Relaxed surfaces of Ti2O3 (Immm)

Miller indices refer to the conventional cell with roughly a = 2.9 Å, b = 9.3 Å, c = 4.0 Å. A slab's termination, or an adsorbate's site, needn't be the most stable one. Unless it was free, the lattice is the bulk crystal's, which may come from another functional.

A (270) slab (96 O and 64 Ti atoms), relaxed in r2SCAN+U:
160
Lattice="7.6705 0 0 0 26.5746 0 0 0 21.7256" pbc="T T F"
O 3.841 4.49 7.285
O 7.661 4.635 7.264
O 1.894 11.153 7.276
O 5.757 11.309 7.251
O 7.653 17.793 7.283
O 3.857 17.95 7.263
O 1.933 24.437 7.288
O 5.744 24.592 7.26
Ti 1.916 0.096 7.549
Ti 3.854 6.767 7.547
Ti 1.914 13.394 7.547
Ti 5.75 0.133 7.571
O 5.767 2.065 7.598
Ti 7.665 6.771 7.55
O 7.639 8.711 7.585
O 3.812 8.801 7.619
Ti 5.75 13.422 7.563
O 1.996 15.439 7.632
O 5.734 15.358 7.599
Ti 3.835 20.05 7.566
Ti 7.667 20.055 7.558
O 3.864 21.995 7.603
O 0.002 22.09 7.641
O 1.869 2.149 7.659
Ti 1.968 4.158 7.658
Ti 5.772 4.154 7.66
O 1.966 6.348 7.69
O 5.704 6.311 7.663
Ti 0.043 10.795 7.659
Ti 3.864 10.807 7.658
O 0.047 12.983 7.707
O 3.789 12.984 7.717
Ti 1.857 17.441 7.667
Ti 5.732 17.445 7.67
O 1.862 19.626 7.717
O 5.804 19.62 7.728
Ti 3.795 24.078 7.667
Ti 7.639 24.098 7.678
O 0.042 26.273 7.714
O 3.784 26.264 7.719
O 1.921 0.025 9.604
O 5.755 0.008 9.593
Ti 1.925 2.214 9.632
Ti 5.769 2.177 9.635
O 3.877 6.671 9.587
O 7.624 6.667 9.56
Ti 3.843 8.814 9.612
Ti 7.668 8.807 9.62
O 1.911 13.286 9.603
O 5.748 13.29 9.584
Ti 1.898 15.464 9.618
Ti 5.74 15.462 9.636
O 3.836 19.934 9.589
O 7.668 19.932 9.619
Ti 3.829 22.107 9.638
Ti 7.669 22.115 9.633
O 5.763 4.237 9.721
O 3.84 10.899 9.722
O 7.669 10.885 9.721
O 1.916 17.543 9.734
O 5.729 17.532 9.732
O 3.848 24.18 9.725
O 7.644 24.196 9.741
O 1.921 4.301 9.758
Ti 1.92 6.288 9.826
Ti 5.742 6.311 9.879
O 1.91 8.385 9.918
Ti 3.822 12.956 9.886
Ti 7.668 12.95 9.887
O 7.657 15.094 9.946
Ti 1.913 19.598 9.896
Ti 5.761 19.598 9.898
Ti 3.833 26.25 9.89
Ti 0.017 26.254 9.897
O 0.009 1.823 9.958
O 3.84 1.816 9.96
O 5.756 8.475 9.952
O 3.831 15.09 9.964
O 1.919 21.739 9.951
O 5.75 21.732 9.967
O 1.93 2.133 11.792
O 5.757 2.142 11.762
Ti 5.772 4.283 11.832
O 0.003 8.78 11.758
O 3.841 8.784 11.762
Ti 0.012 10.916 11.827
Ti 3.832 10.919 11.822
O 1.905 15.422 11.777
O 5.737 15.433 11.766
Ti 1.896 17.565 11.833
Ti 5.746 17.566 11.844
O 3.833 22.081 11.768
O 7.66 22.075 11.791
Ti 3.818 24.214 11.839
Ti 7.665 24.214 11.843
Ti 1.922 4.264 11.884
O 1.909 6.316 11.973
O 5.741 6.346 12
O 3.829 12.991 11.999
O 7.626 12.97 11.989
O 1.952 19.621 11.999
O 5.74 19.636 12.009
O 0.022 26.262 11.996
O 3.859 26.281 12.001
Ti 0.013 1.763 12.114
Ti 3.851 1.773 12.097
O 0 3.939 12.137
O 3.845 3.938 12.141
Ti 1.922 8.389 12.09
Ti 5.752 8.415 12.08
O 1.916 10.576 12.103
O 5.75 10.587 12.134
Ti 7.658 15.049 12.108
Ti 3.818 15.06 12.09
O 3.827 17.232 12.144
O 7.663 17.234 12.124
Ti 1.909 21.699 12.109
Ti 5.746 21.705 12.101
O 1.918 23.883 12.117
O 5.745 23.873 12.148
O 1.864 4.23 14.039
O 5.799 4.264 14.009
Ti 1.881 6.42 14.014
O 0.047 10.878 14.012
O 3.78 10.907 13.994
O 1.866 17.523 14.017
O 5.798 17.551 14.01
O 0.047 24.177 14.028
O 3.778 24.194 14.007
O 7.593 1.792 14.097
O 3.862 1.882 14.132
Ti 5.75 6.437 14.052
O 1.972 8.429 14.072
O 5.734 8.519 14.118
Ti 3.805 13.073 14.057
Ti 7.661 13.057 14.059
O 7.627 15.082 14.093
O 3.854 15.162 14.129
Ti 1.929 19.705 14.067
Ti 5.784 19.721 14.069
O 1.932 21.722 14.098
O 5.719 21.812 14.137
Ti 0.045 26.352 14.069
Ti 3.847 26.364 14.064
Ti 3.844 3.82 14.162
Ti 7.663 3.825 14.193
Ti 1.915 10.467 14.163
Ti 5.743 10.455 14.156
Ti 3.838 17.095 14.164
Ti 7.669 17.113 14.183
Ti 1.916 23.749 14.175
Ti 5.744 23.749 14.172
O 3.844 5.929 14.446
O 7.661 6.087 14.428
O 1.923 12.729 14.437
O 7.655 19.38 14.446
O 5.74 12.57 14.469
O 3.839 19.214 14.478
O 5.726 25.862 14.471
O 1.925 26.022 14.45

A (270) slab with H2O added as an adsorbate (2 H, 97 O and 64 Ti atoms), relaxed in r2SCAN+U with the first 40 atoms held:
163
Lattice="7.6705 0 0 0 26.5746 0 0 0 21.7256" pbc="T T F"
O 3.841 4.476 6.043
O 7.664 4.631 6.02
O 1.896 11.144 6.021
O 5.755 11.305 5.998
O 7.659 17.794 6.029
O 3.842 17.95 6.001
O 1.942 24.442 6.03
O 5.728 24.591 6.019
Ti 1.923 0.109 6.303
Ti 5.759 0.111 6.332
Ti 3.856 6.767 6.297
Ti 7.662 6.763 6.301
O 7.639 8.706 6.335
Ti 1.911 13.404 6.288
Ti 5.748 13.414 6.308
O 5.733 15.355 6.341
Ti 7.667 20.046 6.301
Ti 3.837 20.062 6.313
O 5.772 2.051 6.358
O 1.862 2.15 6.417
Ti 5.763 4.143 6.416
Ti 1.96 4.16 6.414
O 1.967 6.348 6.44
O 5.704 6.301 6.416
O 3.84 8.794 6.368
Ti 0.021 10.793 6.403
Ti 3.829 10.811 6.403
O 1.953 15.439 6.376
Ti 5.762 17.442 6.41
Ti 1.904 17.456 6.41
O 3.854 22 6.35
O 7.577 22.091 6.385
Ti 0.076 24.076 6.424
Ti 3.869 24.086 6.421
O 0.045 12.978 6.457
O 3.783 12.988 6.456
O 1.86 19.643 6.455
O 5.798 19.609 6.474
O 0.054 26.256 6.474
O 3.785 26.272 6.479
O 3.873 6.662 8.34
O 7.623 6.666 8.312
O 1.913 13.283 8.347
O 5.753 13.29 8.328
O 3.834 19.93 8.334
O 1.919 0.023 8.361
O 5.75 0.005 8.354
Ti 1.918 2.211 8.391
Ti 5.76 2.173 8.389
Ti 3.832 8.813 8.36
Ti 7.659 8.807 8.371
Ti 1.914 15.465 8.363
Ti 5.755 15.459 8.377
O 7.667 19.942 8.36
Ti 0.004 22.116 8.377
Ti 3.836 22.106 8.388
O 5.762 4.234 8.476
O 1.933 4.299 8.511
O 3.838 10.897 8.463
O 7.652 10.882 8.461
O 1.95 17.549 8.477
O 5.739 17.532 8.467
O 3.849 24.18 8.481
O 7.657 24.193 8.489
Ti 1.914 6.292 8.577
Ti 5.738 6.311 8.631
Ti 0.006 12.947 8.635
Ti 3.828 12.953 8.627
Ti 1.904 19.597 8.642
Ti 5.754 19.598 8.64
Ti 3.826 26.249 8.649
Ti 0.009 26.25 8.648
O 0.001 1.819 8.717
O 3.833 1.815 8.72
O 1.904 8.39 8.676
O 5.75 8.468 8.705
O 3.839 15.091 8.705
O 7.668 15.095 8.693
O 1.916 21.741 8.697
O 5.745 21.731 8.714
O 5.748 2.145 10.522
O 3.83 8.782 10.516
O 7.669 8.776 10.514
O 1.918 15.426 10.526
O 5.749 15.439 10.506
O 0.001 22.074 10.532
O 3.842 22.083 10.516
O 1.921 2.131 10.551
Ti 1.91 4.262 10.63
Ti 5.76 4.286 10.582
Ti 0.017 10.915 10.578
Ti 3.811 10.921 10.575
Ti 1.912 17.564 10.583
Ti 5.759 17.568 10.581
Ti 0.013 24.213 10.587
Ti 3.834 24.212 10.591
O 1.902 6.318 10.718
O 3.854 12.996 10.739
O 7.644 12.979 10.736
O 1.927 19.623 10.742
O 5.732 19.641 10.749
O 5.735 6.347 10.755
Ti 5.74 8.423 10.83
Ti 0.003 15.054 10.849
Ti 3.835 15.061 10.835
Ti 5.753 21.707 10.844
O 3.847 26.28 10.76
O 7.63 26.263 10.754
Ti 3.841 1.771 10.856
Ti 7.669 1.764 10.869
O 3.837 3.937 10.899
O 7.661 3.947 10.888
Ti 1.913 8.393 10.85
O 1.913 10.582 10.851
O 5.748 10.589 10.874
O 3.834 17.234 10.88
O 7.669 17.248 10.864
Ti 1.915 21.695 10.857
O 1.92 23.877 10.869
O 5.752 23.883 10.897
Ti 1.873 6.389 12.748
O 0.05 10.892 12.734
O 3.787 10.916 12.713
O 5.798 17.548 12.742
O 1.855 4.221 12.786
O 5.793 4.263 12.768
Ti 5.75 6.438 12.803
Ti 0.025 13.064 12.801
Ti 3.831 13.077 12.794
O 7.599 15.083 12.842
O 1.859 17.53 12.767
Ti 1.865 19.714 12.808
Ti 5.741 19.715 12.809
O 2.004 21.721 12.846
O 0.056 24.166 12.775
O 3.787 24.198 12.756
Ti 0.022 26.344 12.822
Ti 3.832 26.36 12.821
O 7.613 1.788 12.863
O 3.861 1.877 12.891
Ti 3.836 3.816 12.919
Ti 7.648 3.806 12.941
O 2.001 8.412 12.851
O 5.723 8.525 12.873
Ti 5.751 10.471 12.894
O 3.857 15.172 12.87
Ti 3.836 17.11 12.901
Ti 7.669 17.097 12.92
O 5.73 21.81 12.881
Ti 1.919 23.749 12.929
Ti 5.749 23.743 12.919
Ti 1.912 10.487 12.979
O 3.833 5.922 13.21
O 7.655 6.09 13.177
O 5.737 12.572 13.22
O 1.926 12.742 13.181
O 3.851 19.214 13.215
O 7.654 19.379 13.189
O 5.741 25.86 13.233
O 1.928 26.018 13.201
H 2.315 8.917 14.643
O 2.141 9.79 15.061
H 2.911 10.034 15.58

A (270) slab with H2O added as an adsorbate (2 H, 97 O and 64 Ti atoms), relaxed in r2SCAN+U with the first 40 atoms held:
163
Lattice="7.6705 0 0 0 26.5746 0 0 0 21.7256" pbc="T T F"
O 3.841 4.476 6.043
O 7.664 4.631 6.02
O 1.896 11.144 6.021
O 5.755 11.305 5.998
O 7.659 17.794 6.029
O 3.842 17.95 6.001
O 1.942 24.442 6.03
O 5.728 24.591 6.019
Ti 1.923 0.109 6.303
Ti 5.759 0.111 6.332
Ti 3.856 6.767 6.297
Ti 7.662 6.763 6.301
O 7.639 8.706 6.335
Ti 1.911 13.404 6.288
Ti 5.748 13.414 6.308
O 5.733 15.355 6.341
Ti 7.667 20.046 6.301
Ti 3.837 20.062 6.313
O 5.772 2.051 6.358
O 1.862 2.15 6.417
Ti 5.763 4.143 6.416
Ti 1.96 4.16 6.414
O 1.967 6.348 6.44
O 5.704 6.301 6.416
O 3.84 8.794 6.368
Ti 0.021 10.793 6.403
Ti 3.829 10.811 6.403
O 1.953 15.439 6.376
Ti 5.762 17.442 6.41
Ti 1.904 17.456 6.41
O 3.854 22 6.35
O 7.577 22.091 6.385
Ti 0.076 24.076 6.424
Ti 3.869 24.086 6.421
O 0.045 12.978 6.457
O 3.783 12.988 6.456
O 1.86 19.643 6.455
O 5.798 19.609 6.474
O 0.054 26.256 6.474
O 3.785 26.272 6.479
O 3.875 6.667 8.339
O 7.622 6.665 8.311
O 1.913 13.282 8.347
O 5.749 13.289 8.33
O 3.835 19.931 8.333
O 1.918 0.026 8.361
O 5.749 0.006 8.354
Ti 1.916 2.213 8.392
Ti 5.759 2.173 8.389
Ti 3.838 8.812 8.357
Ti 7.662 8.804 8.367
Ti 1.908 15.468 8.365
Ti 5.749 15.462 8.379
O 7.666 19.942 8.361
Ti 0.003 22.116 8.377
Ti 3.835 22.105 8.388
O 5.761 4.234 8.476
O 1.92 4.301 8.512
O 3.841 10.899 8.469
O 7.67 10.884 8.464
O 1.958 17.547 8.472
O 5.736 17.53 8.464
O 3.849 24.181 8.481
O 7.657 24.194 8.489
Ti 1.918 6.287 8.576
Ti 5.74 6.308 8.63
Ti 0 12.952 8.631
Ti 3.822 12.959 8.631
Ti 1.903 19.594 8.642
Ti 5.753 19.597 8.641
Ti 3.825 26.25 8.649
Ti 0.009 26.251 8.648
O 0.001 1.82 8.718
O 3.832 1.818 8.719
O 1.909 8.385 8.667
O 5.754 8.472 8.702
O 3.835 15.09 8.709
O 7.663 15.096 8.696
O 1.915 21.741 8.698
O 5.744 21.732 8.715
O 5.748 2.145 10.521
O 3.835 8.786 10.513
O 7.669 8.78 10.506
O 1.914 15.423 10.527
O 5.748 15.431 10.512
O 0.001 22.075 10.533
O 3.842 22.087 10.516
O 1.921 2.132 10.551
Ti 1.913 4.264 10.638
Ti 5.762 4.283 10.585
Ti 0.008 10.911 10.57
Ti 3.826 10.922 10.567
Ti 1.896 17.565 10.59
Ti 5.768 17.569 10.583
Ti 0.013 24.215 10.587
Ti 3.833 24.214 10.59
O 1.908 6.318 10.724
O 3.84 12.992 10.748
O 7.645 12.973 10.733
O 1.937 19.628 10.739
O 5.726 19.643 10.749
O 5.739 6.347 10.751
Ti 1.918 8.389 10.838
Ti 5.745 8.414 10.826
O 1.916 10.582 10.85
Ti 3.826 15.066 10.839
Ti 5.752 21.709 10.844
O 3.846 26.282 10.76
O 7.63 26.264 10.754
Ti 0 1.766 10.871
Ti 3.841 1.773 10.856
O 3.838 3.938 10.897
O 7.663 3.947 10.89
O 5.75 10.59 10.882
Ti 7.667 15.056 10.856
O 3.834 17.232 10.879
O 7.665 17.243 10.862
Ti 1.914 21.697 10.856
O 1.92 23.879 10.869
O 5.752 23.886 10.896
O 3.781 10.908 12.743
O 1.864 17.543 12.732
O 5.796 17.56 12.73
O 1.858 4.229 12.791
O 5.794 4.263 12.767
Ti 1.883 6.415 12.764
Ti 5.754 6.434 12.803
O 1.966 8.427 12.824
O 0.049 10.867 12.751
Ti 7.66 13.027 12.789
Ti 3.805 13.076 12.804
Ti 1.857 19.722 12.801
Ti 5.729 19.727 12.807
O 2.009 21.723 12.848
O 0.056 24.17 12.775
O 3.786 24.201 12.756
Ti 0.02 26.35 12.822
Ti 3.829 26.364 12.82
O 7.61 1.792 12.862
O 3.86 1.881 12.89
Ti 3.837 3.822 12.919
Ti 7.655 3.816 12.945
O 5.725 8.517 12.868
Ti 5.741 10.447 12.904
Ti 1.919 10.456 12.91
O 7.649 15.062 12.858
O 3.853 15.171 12.877
Ti 3.835 17.12 12.896
O 5.73 21.816 12.881
Ti 5.748 23.75 12.918
Ti 1.919 23.753 12.928
Ti 7.653 17.141 12.995
O 3.836 5.926 13.2
O 7.655 6.092 13.175
O 5.746 12.564 13.22
O 1.922 12.727 13.197
O 3.853 19.219 13.219
O 7.651 19.388 13.189
O 5.74 25.863 13.231
O 1.927 26.022 13.199
H 0.259 15.536 14.602
O 0.152 16.403 15.065
H 0.937 16.556 15.597

A (270) slab with H2O added as an adsorbate (2 H, 97 O and 64 Ti atoms), relaxed in r2SCAN+U with the first 40 atoms held:
163
Lattice="7.6705 0 0 0 26.5746 0 0 0 21.7256" pbc="T T F"
O 3.841 4.476 6.043
O 7.664 4.631 6.02
O 1.896 11.144 6.021
O 5.755 11.305 5.998
O 7.659 17.794 6.029
O 3.842 17.95 6.001
O 1.942 24.442 6.03
O 5.728 24.591 6.019
Ti 1.923 0.109 6.303
Ti 5.759 0.111 6.332
Ti 3.856 6.767 6.297
Ti 7.662 6.763 6.301
O 7.639 8.706 6.335
Ti 1.911 13.404 6.288
Ti 5.748 13.414 6.308
O 5.733 15.355 6.341
Ti 7.667 20.046 6.301
Ti 3.837 20.062 6.313
O 5.772 2.051 6.358
O 1.862 2.15 6.417
Ti 5.763 4.143 6.416
Ti 1.96 4.16 6.414
O 1.967 6.348 6.44
O 5.704 6.301 6.416
O 3.84 8.794 6.368
Ti 0.021 10.793 6.403
Ti 3.829 10.811 6.403
O 1.953 15.439 6.376
Ti 5.762 17.442 6.41
Ti 1.904 17.456 6.41
O 3.854 22 6.35
O 7.577 22.091 6.385
Ti 0.076 24.076 6.424
Ti 3.869 24.086 6.421
O 0.045 12.978 6.457
O 3.783 12.988 6.456
O 1.86 19.643 6.455
O 5.798 19.609 6.474
O 0.054 26.256 6.474
O 3.785 26.272 6.479
O 3.875 6.667 8.34
O 7.622 6.661 8.313
O 1.915 13.284 8.346
O 5.752 13.296 8.326
O 3.836 19.932 8.334
O 1.916 0.023 8.361
O 5.745 0.006 8.354
Ti 1.91 2.209 8.389
Ti 5.749 2.172 8.387
Ti 3.843 8.821 8.362
Ti 7.661 8.809 8.374
Ti 1.911 15.462 8.362
Ti 5.749 15.459 8.375
O 7.667 19.945 8.36
Ti 0.005 22.114 8.376
Ti 3.836 22.104 8.387
O 5.757 4.232 8.477
O 1.91 4.298 8.51
O 3.856 10.894 8.454
O 7.664 10.879 8.452
O 5.742 17.534 8.467
O 1.954 17.551 8.475
O 3.853 24.179 8.48
O 7.669 24.193 8.489
Ti 1.92 6.284 8.579
Ti 5.74 6.312 8.636
Ti 3.823 12.949 8.628
Ti 7.668 12.942 8.637
Ti 1.904 19.595 8.64
Ti 5.754 19.597 8.639
Ti 0.002 26.248 8.643
Ti 3.82 26.244 8.649
O 3.826 1.816 8.718
O 7.663 1.816 8.717
O 1.911 8.384 8.704
O 5.756 8.468 8.711
O 3.836 15.095 8.706
O 7.664 15.097 8.692
O 1.918 21.742 8.697
O 5.746 21.734 8.714
O 1.911 2.122 10.547
O 5.743 2.136 10.523
O 0.009 8.769 10.532
O 3.828 8.776 10.529
O 1.918 15.435 10.524
O 5.751 15.445 10.508
O 0.003 22.072 10.532
O 3.844 22.081 10.515
Ti 1.898 4.252 10.634
Ti 5.744 4.283 10.58
Ti 0.027 10.923 10.593
Ti 3.798 10.933 10.588
Ti 1.913 17.567 10.581
Ti 5.759 17.571 10.577
Ti 0.015 24.206 10.584
Ti 3.836 24.205 10.59
O 1.911 6.32 10.727
O 3.864 13.01 10.729
O 7.642 12.991 10.729
O 1.929 19.627 10.739
O 5.737 19.643 10.748
O 5.73 6.338 10.764
Ti 1.923 8.419 10.837
Ti 5.746 8.425 10.837
O 1.911 10.58 10.826
Ti 3.828 15.069 10.833
Ti 7.667 15.061 10.841
Ti 5.754 21.704 10.842
O 3.844 26.272 10.758
O 7.627 26.259 10.752
Ti 3.828 1.759 10.852
Ti 7.655 1.755 10.858
O 3.829 3.923 10.9
O 7.653 3.941 10.885
O 5.75 10.577 10.88
O 3.837 17.245 10.875
O 7.67 17.254 10.862
Ti 1.917 21.693 10.856
O 1.922 23.877 10.868
O 5.755 23.88 10.896
O 0.027 10.938 12.697
O 3.794 10.967 12.67
O 5.805 17.554 12.747
O 1.854 4.162 12.759
O 5.782 4.24 12.776
Ti 1.859 6.253 12.752
Ti 5.741 6.42 12.815
Ti 3.812 13.114 12.788
Ti 7.597 13.105 12.799
O 0 15.098 12.843
O 1.865 17.543 12.758
Ti 1.864 19.715 12.806
Ti 5.739 19.719 12.808
O 2.012 21.719 12.846
O 0.056 24.153 12.773
O 3.79 24.185 12.754
Ti 3.81 26.34 12.819
Ti 7.667 26.317 12.819
O 0.003 1.765 12.869
O 3.872 1.844 12.887
Ti 7.603 3.739 12.936
Ti 3.831 3.777 12.927
O 1.987 8.319 12.92
O 5.716 8.506 12.87
Ti 5.728 10.457 12.906
O 3.871 15.196 12.87
Ti 3.837 17.124 12.898
Ti 7.666 17.114 12.919
O 5.734 21.804 12.88
Ti 1.92 23.739 12.928
Ti 5.749 23.73 12.92
Ti 1.9 10.694 13.126
O 3.812 5.872 13.212
O 7.641 6.031 13.176
O 5.735 12.605 13.224
O 1.934 12.792 13.167
O 3.858 19.225 13.211
O 7.656 19.383 13.19
O 5.753 25.847 13.232
O 1.929 26.001 13.197
H 2.226 8.568 13.838
O 2.116 10.007 14.92
H 2.404 10.469 15.709

A (270) slab with H2O added as an adsorbate (2 H, 97 O and 64 Ti atoms), relaxed in r2SCAN+U with the first 40 atoms held:
163
Lattice="7.6705 0 0 0 26.5746 0 0 0 21.7256" pbc="T T F"
O 3.841 4.476 6.043
O 7.664 4.631 6.02
O 1.896 11.144 6.021
O 5.755 11.305 5.998
O 7.659 17.794 6.029
O 3.842 17.95 6.001
O 1.942 24.442 6.03
O 5.728 24.591 6.019
Ti 1.923 0.109 6.303
Ti 5.759 0.111 6.332
Ti 3.856 6.767 6.297
Ti 7.662 6.763 6.301
O 7.639 8.706 6.335
Ti 1.911 13.404 6.288
Ti 5.748 13.414 6.308
O 5.733 15.355 6.341
Ti 7.667 20.046 6.301
Ti 3.837 20.062 6.313
O 5.772 2.051 6.358
O 1.862 2.15 6.417
Ti 5.763 4.143 6.416
Ti 1.96 4.16 6.414
O 1.967 6.348 6.44
O 5.704 6.301 6.416
O 3.84 8.794 6.368
Ti 0.021 10.793 6.403
Ti 3.829 10.811 6.403
O 1.953 15.439 6.376
Ti 5.762 17.442 6.41
Ti 1.904 17.456 6.41
O 3.854 22 6.35
O 7.577 22.091 6.385
Ti 0.076 24.076 6.424
Ti 3.869 24.086 6.421
O 0.045 12.978 6.457
O 3.783 12.988 6.456
O 1.86 19.643 6.455
O 5.798 19.609 6.474
O 0.054 26.256 6.474
O 3.785 26.272 6.479
O 3.875 6.669 8.338
O 7.622 6.664 8.311
O 1.913 13.285 8.347
O 5.752 13.29 8.329
O 3.834 19.93 8.334
O 1.917 0.022 8.362
O 5.747 0.005 8.355
Ti 1.913 2.214 8.394
Ti 5.755 2.175 8.392
Ti 3.837 8.811 8.358
Ti 7.663 8.803 8.367
Ti 1.913 15.466 8.363
Ti 5.755 15.46 8.377
O 7.667 19.941 8.36
Ti 0.004 22.116 8.377
Ti 3.836 22.106 8.387
O 5.755 4.233 8.472
O 1.922 4.298 8.507
O 3.836 10.9 8.468
O 7.657 10.884 8.464
O 1.951 17.548 8.477
O 5.739 17.531 8.467
O 3.851 24.179 8.482
O 7.666 24.193 8.489
Ti 1.919 6.282 8.577
Ti 5.74 6.307 8.631
Ti 0.005 12.948 8.634
Ti 3.827 12.956 8.628
Ti 1.904 19.597 8.642
Ti 5.754 19.597 8.64
Ti 0.004 26.255 8.645
O 3.829 1.816 8.723
O 7.667 1.82 8.724
O 1.908 8.386 8.668
O 5.753 8.472 8.703
O 3.838 15.092 8.705
O 7.667 15.095 8.692
O 1.917 21.74 8.697
O 5.745 21.731 8.714
Ti 3.822 26.252 8.652
O 5.748 2.141 10.528
O 3.834 8.79 10.513
O 7.669 8.784 10.507
O 1.918 15.425 10.525
O 5.748 15.436 10.506
O 0.001 22.071 10.532
O 3.843 22.082 10.516
O 1.916 2.127 10.555
Ti 1.897 4.265 10.642
Ti 5.771 4.287 10.588
Ti 0.007 10.915 10.573
Ti 3.826 10.922 10.568
Ti 1.911 17.562 10.583
Ti 5.758 17.565 10.581
Ti 0.013 24.21 10.583
Ti 3.834 24.213 10.59
O 1.917 6.323 10.722
O 3.845 12.993 10.742
O 7.649 12.977 10.736
O 1.927 19.621 10.742
O 5.731 19.638 10.748
O 5.733 6.352 10.751
Ti 1.917 8.392 10.838
Ti 5.745 8.419 10.828
O 1.915 10.589 10.849
Ti 0.003 15.052 10.849
Ti 3.834 15.059 10.836
Ti 5.752 21.704 10.843
O 3.842 26.28 10.766
O 7.627 26.261 10.752
Ti 3.834 1.779 10.861
Ti 7.665 1.769 10.879
O 3.836 3.937 10.897
O 7.662 3.948 10.886
O 5.75 10.595 10.879
O 3.834 17.232 10.881
O 7.668 17.246 10.864
Ti 1.916 21.693 10.856
O 1.92 23.875 10.87
O 5.752 23.88 10.899
O 5.794 4.278 12.746
O 3.781 10.909 12.741
O 5.799 17.543 12.742
O 1.863 4.238 12.762
Ti 1.888 6.419 12.759
Ti 5.754 6.448 12.802
O 1.966 8.432 12.826
O 0.052 10.882 12.753
Ti 0.023 13.056 12.802
Ti 3.827 13.075 12.801
O 7.601 15.078 12.841
O 1.858 17.527 12.767
Ti 1.86 19.71 12.808
Ti 5.737 19.709 12.808
O 2.006 21.716 12.846
O 0.053 24.153 12.773
O 3.786 24.197 12.758
Ti 7.665 26.314 12.81
Ti 3.811 26.362 12.824
O 7.653 1.776 12.885
O 3.86 1.88 12.897
Ti 3.841 3.831 12.916
O 5.726 8.529 12.868
Ti 1.918 10.456 12.909
Ti 5.745 10.464 12.903
O 3.855 15.168 12.87
Ti 3.836 17.108 12.903
Ti 7.669 17.09 12.921
O 5.727 21.802 12.881
Ti 1.921 23.743 12.929
Ti 5.744 23.731 12.92
Ti 7.645 3.858 13.014
O 3.836 5.933 13.206
O 7.655 6.104 13.172
O 5.736 12.572 13.212
O 1.924 12.737 13.182
O 3.853 19.208 13.215
O 7.653 19.375 13.189
O 5.748 25.852 13.239
O 1.925 26.012 13.214
H 0.199 2.243 14.61
O 0.105 3.11 15.08
H 0.891 3.249 15.614
